Relaxed structures: Pnnm CuSe2(010) on P4/nmm WO3(001)

6 cells of CuSe2(010) on 4 of WO3(001), with [001] along [110]; the film is strained by +0.3% and −0.1% in the plane and +0.2% along its normal. The learned potential PET-MAD placed the film on the substrate, for up to three pairs of terminations. DFT then relaxed up to 6 Å on each side of the interface, with the rest of the substrate held and the rest of the film rigid, and the same atoms of each slab alone.

The interface (24 Cu, 144 O, 48 Se and 48 W atoms), relaxed in r2SCAN+rVV10:
264
Lattice="5.3025 5.3025 0 -10.6049 10.6049 0 0 0 50.4" pbc="T T F"
O 0 2.65 7.063
O -5.303 7.953 7.063
O 0 7.953 7.063
O -5.303 13.255 7.063
W 0.006 2.653 8.748
W -5.297 7.955 8.748
W 0.006 7.955 8.748
W -5.297 13.258 8.748
O -3.957 4.006 9.013
O -1.36 3.998 9.013
O 1.346 4.006 9.013
O 3.942 3.998 9.013
O -3.952 6.601 9.023
O -1.353 6.601 9.024
O 1.351 6.601 9.023
O 3.949 6.601 9.024
O -9.259 9.309 9.013
O -6.662 9.301 9.013
O -3.957 9.309 9.013
O -1.36 9.301 9.013
O -9.254 11.904 9.023
O -6.656 11.903 9.024
O -3.952 11.904 9.023
O -1.353 11.903 9.024
W -2.647 5.304 9.439
W 2.656 5.304 9.439
W -7.949 10.606 9.439
W -2.647 10.606 9.439
O -0.003 2.655 11.071
O -5.305 7.958 11.071
O -0.003 7.958 11.071
O -5.305 13.26 11.071
O -2.65 5.3 11.156
O 2.653 5.3 11.156
O -7.952 10.602 11.156
O -2.65 10.602 11.156
W 0 2.651 12.825
W -5.303 7.954 12.825
W 0 7.954 12.825
W -5.303 13.256 12.825
O -1.326 1.326 13.082
O 1.326 1.326 13.082
O -3.977 3.977 13.082
O -1.326 3.977 13.082
O 1.326 3.977 13.082
O 3.977 3.977 13.082
O -6.628 6.628 13.082
O -3.977 6.628 13.082
O -1.326 6.628 13.082
O 1.326 6.628 13.082
O -9.279 9.279 13.082
O -6.628 9.279 13.082
O -3.977 9.279 13.082
O -1.326 9.279 13.082
O -6.628 11.931 13.082
O -3.977 11.931 13.082
W -2.651 5.303 13.338
W 2.651 5.303 13.338
W -7.954 10.605 13.338
W -2.651 10.605 13.338
O 0 2.651 14.992
O -5.303 7.954 14.992
O 0 7.954 14.992
O -5.303 13.256 14.992
O -2.651 5.303 15.091
O 2.651 5.303 15.091
O -7.954 10.605 15.091
O -2.651 10.605 15.091
W 0 2.651 16.746
W -5.303 7.954 16.746
W 0 7.954 16.746
W -5.303 13.256 16.746
O -1.326 1.326 17.002
O 1.326 1.326 17.002
O -3.977 3.977 17.002
O -1.326 3.977 17.002
O 1.326 3.977 17.002
O 3.977 3.977 17.002
O -6.628 6.628 17.002
O -3.977 6.628 17.002
O -1.326 6.628 17.002
O 1.326 6.628 17.002
O -9.279 9.279 17.002
O -6.628 9.279 17.002
O -3.977 9.279 17.002
O -1.326 9.279 17.002
O -6.628 11.931 17.002
O -3.977 11.931 17.002
W -2.651 5.303 17.259
W 2.651 5.303 17.259
W -7.954 10.605 17.259
W -2.651 10.605 17.259
O 0 2.651 18.913
O -5.303 7.954 18.913
O 0 7.954 18.913
O -5.303 13.256 18.913
O -2.651 5.303 19.012
O 2.651 5.303 19.012
O -7.954 10.605 19.012
O -2.651 10.605 19.012
W 0 2.651 20.666
W -5.303 7.954 20.666
W 0 7.954 20.666
W -5.303 13.256 20.666
O -1.326 1.326 20.922
O 1.326 1.326 20.922
O -3.977 3.977 20.922
O -1.326 3.977 20.922
O 1.326 3.977 20.922
O 3.977 3.977 20.922
O -6.628 6.628 20.922
O -3.977 6.628 20.922
O -1.326 6.628 20.922
O 1.326 6.628 20.922
O -9.279 9.279 20.922
O -6.628 9.279 20.922
O -3.977 9.279 20.922
O -1.326 9.279 20.922
O -6.628 11.931 20.922
O -3.977 11.931 20.922
W -2.651 5.303 21.179
W 2.651 5.303 21.179
W -7.954 10.605 21.179
W -2.651 10.605 21.179
O 0 2.651 22.833
O -5.303 7.954 22.833
O 0 7.954 22.833
O -5.303 13.256 22.833
O -2.651 5.303 22.932
O 2.651 5.303 22.932
O -7.954 10.605 22.932
O -2.651 10.605 22.932
W 0 2.651 24.586
W -5.303 7.954 24.586
W 0 7.954 24.586
W -5.303 13.256 24.586
O -1.326 1.326 24.843
O 1.326 1.326 24.843
O -3.977 3.977 24.843
O -1.326 3.977 24.843
O 1.326 3.977 24.843
O 3.977 3.977 24.843
O -6.628 6.628 24.843
O -3.977 6.628 24.843
O -1.326 6.628 24.843
O 1.326 6.628 24.843
O -9.279 9.279 24.843
O -6.628 9.279 24.843
O -3.977 9.279 24.843
O -1.326 9.279 24.843
O -6.628 11.931 24.843
O -3.977 11.931 24.843
W -2.649 5.301 25.135
W 2.649 5.305 25.114
W -7.951 10.602 25.116
W -2.652 10.606 25.138
O -0.061 2.713 26.729
O -5.252 13.206 26.735
O 0.006 7.949 26.799
O -5.317 7.968 26.809
O -2.659 5.311 26.881
O 2.632 5.321 26.865
O -7.926 10.577 26.867
O -2.65 10.603 26.886
W -0.012 2.662 28.448
W -5.305 7.959 28.533
W 0 7.957 28.524
W -5.292 13.245 28.456
O 1.297 1.354 28.702
O -6.594 14.549 28.759
O -1.306 1.36 28.876
O -1.31 3.966 28.904
O 1.295 3.954 28.878
O -6.614 6.651 28.936
O -1.313 6.659 28.927
O -3.995 9.263 28.933
O 1.298 9.266 28.927
O -6.6 11.948 28.87
O -3.994 11.948 28.924
O -3.99 14.548 28.872
O -4.014 6.664 28.989
O 1.294 6.656 29
O -6.605 9.256 29.029
O -1.301 9.258 28.977
W 2.663 5.289 29.112
W -7.973 10.623 29.102
W -2.644 5.298 29.208
W -2.655 10.612 29.217
O 2.818 5.135 30.795
O -8.181 10.833 30.782
O -2.591 5.242 30.907
O -2.695 10.651 30.928
Se -5.288 5.294 32.547
Se -2.642 7.94 32.546
Se -1.783 1.881 32.602
Se 0.771 4.436 32.603
Se -6.09 11.473 32.613
Se -3.518 14.045 32.613
Cu -2.309 10.264 33.318
Cu -8.459 11.111 33.345
Cu -1.474 4.126 33.488
Cu 1.25 6.704 33.455
Cu -4.921 7.573 33.471
Cu -5.825 13.779 33.459
Se -0.318 0.353 33.688
Se 2.299 2.97 33.688
Se -1.229 6.552 33.81
Se 1.403 9.183 33.81
Se -4.716 10.054 33.862
Se -2.099 12.671 33.862
Se -7.84 10.493 35.742
Se -0.763 3.415 35.8
Se 1.894 6.06 35.773
Se -4.297 6.949 35.795
Se -1.647 9.601 35.766
Se -5.192 13.147 35.785
Cu -0.997 1.001 36.445
Cu 1.651 3.649 36.445
Cu -1.876 7.196 36.459
Cu -8.07 8.076 36.456
Cu 0.758 9.831 36.459
Cu -5.424 10.723 36.456
Se -2.131 4.784 37.119
Se 0.529 7.426 37.114
Se -5.665 8.317 37.122
Se -2.998 10.953 37.112
Se -9.198 11.851 37.08
Se -6.559 14.513 37.103
Se -1.686 1.687 38.903
Se 0.965 4.338 38.903
Se -5.221 5.222 38.903
Se -2.569 7.873 38.903
Se -8.756 8.757 38.903
Se -6.104 11.408 38.903
Cu -1.449 4.105 39.63
Cu 1.202 6.756 39.63
Cu -4.984 7.64 39.63
Cu -2.333 10.291 39.63
Cu -8.519 11.175 39.63
Cu -5.868 13.826 39.63
Se -0.339 0.341 40.264
Se 2.312 2.992 40.264
Se -3.874 3.876 40.264
Se -1.223 6.527 40.264
Se -7.409 7.411 40.264
Se -4.758 10.062 40.264
Se -0.835 3.49 42.18
Se 1.816 6.141 42.18
Se -4.37 7.025 42.18
Se -1.719 9.676 42.18
Se -7.905 10.56 42.18
Se -5.254 13.211 42.18
Cu -0.986 0.991 42.545
Cu 1.665 3.642 42.545
Cu -4.521 4.526 42.545
Cu -1.87 7.177 42.545
Cu -8.056 8.061 42.545
Cu -5.405 10.712 42.545
Se 1.3 1.355 43.454
Se 3.951 4.006 43.454
Se -2.235 4.89 43.454
Se 0.416 7.541 43.454
Se -5.77 8.425 43.454
Se -3.119 11.076 43.454

The strained slab of Pnnm CuSe2(010) alone (24 Cu and 48 Se atoms), relaxed in r2SCAN+rVV10:
72
Lattice="5.3025 5.3025 0 -10.6049 10.6049 0 0 0 24" pbc="T T F"
Se -1.795 1.798 6.542
Se 0.856 4.449 6.542
Se -5.33 5.333 6.543
Se -2.679 7.984 6.543
Se -8.865 8.868 6.544
Se -6.214 11.519 6.544
Cu -1.419 4.073 7.438
Cu 1.232 6.725 7.438
Cu -4.954 7.608 7.439
Cu -2.303 10.259 7.439
Cu -8.489 11.144 7.438
Cu -5.838 13.795 7.438
Se -0.351 0.354 7.735
Se 2.3 3.005 7.735
Se -3.885 3.888 7.735
Se -1.234 6.54 7.735
Se -7.42 7.423 7.737
Se -4.769 10.074 7.736
Se -0.77 3.423 9.749
Se 1.881 6.075 9.749
Se -4.305 6.958 9.749
Se -1.654 9.61 9.749
Se -7.84 10.494 9.749
Se -5.189 13.145 9.749
Cu -1.007 1.01 10.419
Cu 1.644 3.661 10.418
Cu -4.542 4.544 10.418
Cu -1.891 7.195 10.418
Cu -8.077 8.079 10.417
Cu -5.426 10.73 10.417
Se -2.138 4.791 11.072
Se 0.514 7.443 11.072
Se -5.673 8.327 11.072
Se -3.022 10.978 11.072
Se -9.208 11.862 11.072
Se -6.557 14.513 11.072
Se -1.691 1.692 12.861
Se 0.96 4.343 12.861
Se -5.226 5.227 12.861
Se -2.575 7.878 12.861
Se -8.761 8.762 12.861
Se -6.11 11.413 12.861
Cu -1.454 4.11 13.588
Cu 1.197 6.761 13.588
Cu -4.989 7.645 13.588
Cu -2.338 10.296 13.588
Cu -8.524 11.18 13.588
Cu -5.873 13.831 13.588
Se -0.344 0.346 14.221
Se 2.307 2.997 14.221
Se -3.879 3.881 14.221
Se -1.228 6.532 14.221
Se -7.414 7.416 14.221
Se -4.763 10.067 14.221
Se -0.84 3.494 16.138
Se 1.811 6.146 16.138
Se -4.375 7.029 16.138
Se -1.724 9.681 16.138
Se -7.91 10.564 16.138
Se -5.259 13.216 16.138
Cu -0.991 0.996 16.503
Cu 1.66 3.647 16.503
Cu -4.526 4.531 16.503
Cu -1.875 7.182 16.503
Cu -8.061 8.066 16.503
Cu -5.41 10.717 16.503
Se 1.295 1.36 17.412
Se 3.946 4.011 17.412
Se -2.24 4.895 17.412
Se 0.411 7.546 17.412
Se -5.775 8.43 17.412
Se -3.124 11.081 17.412
